Relaxed structures: MgCdSe2

In MgCdSe2, one Se atom in 16 was replaced by P, As or Bi. All runs used one cell of 32 atoms, in which the atoms and the lattice relaxed.

P substituting for Se in MgCdSe2 (P-4m2), 1 in 16, spin-polarized, relaxed in r2SCAN:
{"group": "Fmm2", "cell": {"a": 17.046, "b": 17.059, "c": 12.056}, "sites": [["Cd", "8d", 0.1154, 0, 0.8795], ["Cd", "8d", 0.1262, 0, 0.3748], ["Cd", "16e", 0.125, 0.2485, 0.8745], ["Mg", "8c", 0, 0.123, 0.1253], ["Mg", "8c", 0, 0.1253, 0.6239], ["Mg", "16e", 0.2496, 0.1242, 0.1242], ["P", "4a", 0, 0, 0.0091], ["Se", "4a", 0, 0, 0.5043], ["Se", "8b", 0.25, 0.25, 0.0057], ["Se", "8c", 0, 0.2489, 0.0052], ["Se", "8d", 0.2473, 0, 0.0032], ["Se", "16e", 0.125, 0.1237, 0.7437], ["Se", "16e", 0.1254, 0.1255, 0.2454]]}

P substituting for Se in MgCdSe2 (P-4m2), 1 in 16, spin-polarized, relaxed in PBEsol:
{"group": "Fmm2", "cell": {"a": 16.984, "b": 16.985, "c": 11.963}, "sites": [["Cd", "8d", 0.1159, 0, 0.881], ["Cd", "8d", 0.1258, 0, 0.3745], ["Cd", "16e", 0.125, 0.2487, 0.8744], ["Mg", "8c", 0, 0.1227, 0.1241], ["Mg", "8c", 0, 0.1252, 0.6246], ["Mg", "16e", 0.2497, 0.1241, 0.1242], ["P", "4a", 0, 0, 0.0077], ["Se", "4a", 0, 0, 0.5034], ["Se", "8b", 0.25, 0.25, 0.0045], ["Se", "8c", 0, 0.2492, 0.004], ["Se", "8d", 0.248, 0, 0.0019], ["Se", "16e", 0.1251, 0.1235, 0.7454], ["Se", "16e", 0.1252, 0.1255, 0.2461]]}

P substituting for Se in MgCdSe2 (P-4m2), 1 in 16, spin-polarized, relaxed in HSE06:
{"group": "Fmm2", "cell": {"a": 16.865, "b": 17.176, "c": 12.165}, "sites": [["Cd", "8d", 0.1137, 0, 0.8697], ["Cd", "8d", 0.1284, 0, 0.3757], ["Cd", "16e", 0.1252, 0.2486, 0.8746], ["Mg", "8c", 0, 0.1245, 0.1267], ["Mg", "8c", 0, 0.1258, 0.6207], ["Mg", "16e", 0.2485, 0.1245, 0.1241], ["P", "4a", 0, 0, 0.0167], ["Se", "4a", 0, 0, 0.5042], ["Se", "8b", 0.25, 0.25, 0.007], ["Se", "8c", 0, 0.2487, 0.0059], ["Se", "8d", 0.2418, 0, 0.0039], ["Se", "16e", 0.1245, 0.1249, 0.7428], ["Se", "16e", 0.1257, 0.1256, 0.2485]]}

As substituting for Se in MgCdSe2 (P-4m2), 1 in 16, spin-polarized, relaxed in r2SCAN:
{"group": "Fmm2", "cell": {"a": 16.869, "b": 17.198, "c": 12.157}, "sites": [["As", "4a", 0, 0, 0.0196], ["Cd", "8d", 0.1146, 0, 0.8685], ["Cd", "8d", 0.1281, 0, 0.375], ["Cd", "16e", 0.1256, 0.2479, 0.8747], ["Mg", "8c", 0, 0.1252, 0.6207], ["Mg", "8c", 0, 0.1285, 0.1295], ["Mg", "16e", 0.2485, 0.1244, 0.1234], ["Se", "4a", 0, 0, 0.5039], ["Se", "8b", 0.25, 0.25, 0.0075], ["Se", "8c", 0, 0.2499, 0.5053], ["Se", "8d", 0.2426, 0, 0.0035], ["Se", "16e", 0.1248, 0.1251, 0.7419], ["Se", "16e", 0.1263, 0.1261, 0.249]]}

As substituting for Se in MgCdSe2 (P-4m2), 1 in 16, spin-polarized, relaxed in PBEsol:
{"group": "Fmm2", "cell": {"a": 17.02, "b": 17.025, "c": 11.986}, "sites": [["As", "4a", 0, 0, 0.0086], ["Cd", "8d", 0.1193, 0, 0.8769], ["Cd", "8d", 0.1255, 0, 0.3749], ["Cd", "16e", 0.1254, 0.2485, 0.8748], ["Mg", "8c", 0, 0.1249, 0.6243], ["Mg", "8c", 0, 0.1266, 0.1281], ["Mg", "16e", 0.2496, 0.1243, 0.1238], ["Se", "4a", 0, 0, 0.5035], ["Se", "8b", 0.25, 0.25, 0.0046], ["Se", "8c", 0, 0.25, 0.5033], ["Se", "8d", 0.2486, 0, 0.0022], ["Se", "16e", 0.1253, 0.1245, 0.7443], ["Se", "16e", 0.1259, 0.1256, 0.247]]}

As substituting for Se in MgCdSe2 (P-4m2), 1 in 16, spin-polarized, relaxed in HSE06:
{"group": "Fmm2", "cell": {"a": 16.891, "b": 17.224, "c": 12.186}, "sites": [["As", "4a", 0, 0, 0.0196], ["Cd", "8d", 0.1155, 0, 0.8668], ["Cd", "8d", 0.1281, 0, 0.3754], ["Cd", "16e", 0.1256, 0.2482, 0.875], ["Mg", "8c", 0, 0.1252, 0.6206], ["Mg", "8c", 0, 0.1286, 0.1301], ["Mg", "16e", 0.2484, 0.1244, 0.1234], ["Se", "4a", 0, 0, 0.5038], ["Se", "8b", 0.25, 0.25, 0.0073], ["Se", "8c", 0, 0.25, 0.0053], ["Se", "8d", 0.2422, 0, 0.0034], ["Se", "16e", 0.1248, 0.1255, 0.7419], ["Se", "16e", 0.1263, 0.126, 0.2494]]}

Bi substituting for Se in MgCdSe2 (P-4m2), 1 in 16, spin-polarized, relaxed in r2SCAN:
{"group": "Fmm2", "cell": {"a": 16.945, "b": 17.328, "c": 12.224}, "sites": [["Bi", "4a", 0, 0, 0.0254], ["Cd", "8d", 0.1207, 0, 0.8593], ["Cd", "8d", 0.1271, 0, 0.3748], ["Cd", "16e", 0.1269, 0.2469, 0.876], ["Mg", "8c", 0, 0.1235, 0.6203], ["Mg", "8c", 0, 0.1402, 0.1391], ["Mg", "16e", 0.2479, 0.1243, 0.1218], ["Se", "4a", 0, 0, 0.5033], ["Se", "8b", 0.25, 0.25, 0.0085], ["Se", "8c", 0, 0.2463, 0.5037], ["Se", "8d", 0.244, 0, 0.0027], ["Se", "16e", 0.1257, 0.1269, 0.7391], ["Se", "16e", 0.1279, 0.1273, 0.2517]]}

Bi substituting for Se in MgCdSe2 (P-4m2), 1 in 16, spin-polarized, relaxed in PBEsol:
{"group": "Fmm2", "cell": {"a": 17.123, "b": 17.191, "c": 12.013}, "sites": [["Bi", "4a", 0, 0, 0.0139], ["Cd", "8d", 0.1235, 0, 0.3739], ["Cd", "8d", 0.1284, 0, 0.8684], ["Cd", "16e", 0.1268, 0.2484, 0.8756], ["Mg", "8c", 0, 0.123, 0.625], ["Mg", "8c", 0, 0.14, 0.1365], ["Mg", "16e", 0.2493, 0.1245, 0.1224], ["Se", "4a", 0, 0, 0.5039], ["Se", "8b", 0.25, 0.25, 0.0056], ["Se", "8c", 0, 0.2451, 0.501], ["Se", "8d", 0.2482, 0, 0.5025], ["Se", "16e", 0.1262, 0.1265, 0.7425], ["Se", "16e", 0.1271, 0.1263, 0.2486]]}

Bi substituting for Se in MgCdSe2 (P-4m2), 1 in 16, spin-polarized, relaxed in HSE06:
{"group": "Fmm2", "cell": {"a": 16.971, "b": 17.344, "c": 12.25}, "sites": [["Bi", "4a", 0, 0, 0.0246], ["Cd", "8d", 0.1216, 0, 0.8584], ["Cd", "8d", 0.1271, 0, 0.3751], ["Cd", "16e", 0.1268, 0.2473, 0.8762], ["Mg", "8c", 0, 0.1235, 0.6205], ["Mg", "8c", 0, 0.1398, 0.139], ["Mg", "16e", 0.2479, 0.1244, 0.1219], ["Se", "4a", 0, 0, 0.5034], ["Se", "8b", 0.25, 0.25, 0.0081], ["Se", "8c", 0, 0.2465, 0.5038], ["Se", "8d", 0.244, 0, 0.0027], ["Se", "16e", 0.1257, 0.1272, 0.7394], ["Se", "16e", 0.1279, 0.1272, 0.2517]]}
